Relaxed structures: Pnma NiSi(111) on C2/c Li3TaO4(001)

3 cells of NiSi(111) on 3 of Li3TaO4(001), with [1-10] along [1-10]; the film is strained by −1.2% and −4.9% in the plane and +2.4% along its normal. The learned potential PET-MAD placed the film on the substrate, for up to three pairs of terminations. DFT then relaxed up to 6 Å on each side of the interface, with the rest of the substrate held and the rest of the film rigid, and the same atoms of each slab alone.

The strained slab of Pnma NiSi(111) alone (60 Ni and 60 Si atoms), relaxed in r2SCAN+rVV10:
120
Lattice="5.9714 0 0 -0.0593 17.914 0 0 0 25.6" pbc="T T F"
Ni 1.085 3.624 6.852
Ni 3.056 9.595 6.852
Ni 5.027 15.567 6.852
Si 4.894 3.884 7.205
Si 0.894 9.855 7.205
Si 2.864 15.826 7.205
Si 4.701 0.737 7.602
Si 0.998 1.556 7.553
Ni 3.191 2.422 7.633
Si 0.7 6.709 7.602
Si 2.969 7.528 7.553
Ni 5.162 8.393 7.633
Si 2.671 12.68 7.602
Si 4.94 13.499 7.553
Ni 1.161 14.364 7.633
Ni 2.52 0.021 7.947
Ni 4.491 5.993 7.947
Ni 0.49 11.964 7.947
Si 2.683 4.652 8.061
Si 4.654 10.624 8.061
Si 0.653 16.595 8.061
Ni 0.488 4.81 8.876
Ni 2.459 10.781 8.877
Ni 4.429 16.752 8.877
Ni 5.389 2.458 9.094
Ni 1.388 8.429 9.094
Ni 3.359 14.401 9.094
Si 3.17 2.66 9.836
Si 5.14 8.632 9.836
Si 1.14 14.603 9.836
Ni 1.424 1.241 10.059
Ni 3.395 7.212 10.059
Ni 5.366 13.183 10.059
Si 4.753 5.438 10.188
Si 0.752 11.409 10.188
Si 2.723 17.381 10.188
Si 5.156 0.551 10.285
Si 1.155 6.522 10.285
Si 3.126 12.493 10.285
Ni 2.534 4.779 10.443
Ni 4.504 10.751 10.443
Ni 0.504 16.722 10.443
Si 0.781 3.349 10.681
Si 2.752 9.32 10.681
Si 4.722 15.292 10.681
Ni 4.527 3.528 11.41
Ni 0.526 9.499 11.41
Ni 2.497 15.47 11.41
Ni 3.463 1.175 11.664
Ni 5.434 7.147 11.664
Ni 1.433 13.118 11.664
Si 1.245 1.385 12.382
Si 3.216 7.357 12.382
Si 5.187 13.328 12.382
Ni 1.47 5.932 12.618
Ni 3.441 11.903 12.618
Ni 5.411 17.875 12.618
Si 2.849 4.22 12.766
Si 5.211 5.218 12.841
Si 4.82 10.191 12.766
Si 1.21 11.19 12.841
Si 0.819 16.162 12.766
Si 3.181 17.161 12.841
Ni 0.617 3.504 12.988
Ni 2.588 9.476 12.988
Ni 4.559 15.447 12.988
Si 4.842 2.08 13.223
Si 0.841 8.051 13.223
Si 2.812 14.023 13.223
Ni 2.637 2.266 13.92
Ni 4.608 8.237 13.92
Ni 0.607 14.208 13.92
Ni 3.525 5.894 14.197
Ni 5.495 11.865 14.197
Ni 1.495 17.837 14.197
Si 5.301 0.081 14.913
Si 1.3 6.053 14.913
Si 3.271 12.024 14.913
Ni 5.525 4.627 15.126
Ni 1.524 10.598 15.126
Ni 3.495 16.57 15.126
Si 0.93 2.866 15.288
Si 2.9 8.838 15.288
Si 4.871 14.809 15.288
Si 3.298 3.976 15.4
Si 5.269 9.947 15.4
Si 1.268 15.918 15.4
Ni 4.668 2.205 15.537
Ni 0.667 8.176 15.537
Ni 2.638 14.148 15.537
Si 2.916 0.788 15.768
Si 4.887 6.76 15.768
Si 0.886 12.731 15.768
Ni 0.699 0.955 16.475
Ni 2.67 6.926 16.475
Ni 4.641 12.898 16.475
Ni 1.582 4.567 16.702
Ni 3.552 10.539 16.702
Ni 5.523 16.51 16.702
Si 5.344 4.701 17.487
Si 1.343 10.673 17.487
Si 3.314 16.644 17.487
Ni 3.544 3.361 17.637
Ni 5.514 9.333 17.637
Ni 1.514 15.304 17.637
Ni 2.858 0.958 17.994
Si 1.355 2.672 17.997
Ni 4.829 6.93 17.994
Si 3.326 8.644 17.997
Ni 0.828 12.901 17.994
Si 5.296 14.615 17.997
Si 5.086 1.833 18.05
Si 1.085 7.805 18.05
Si 3.056 13.776 18.05
Si 3.101 5.49 18.326
Si 5.071 11.461 18.326
Si 1.071 17.433 18.326
Ni 0.94 5.722 18.741
Ni 2.91 11.693 18.741
Ni 4.881 17.665 18.741
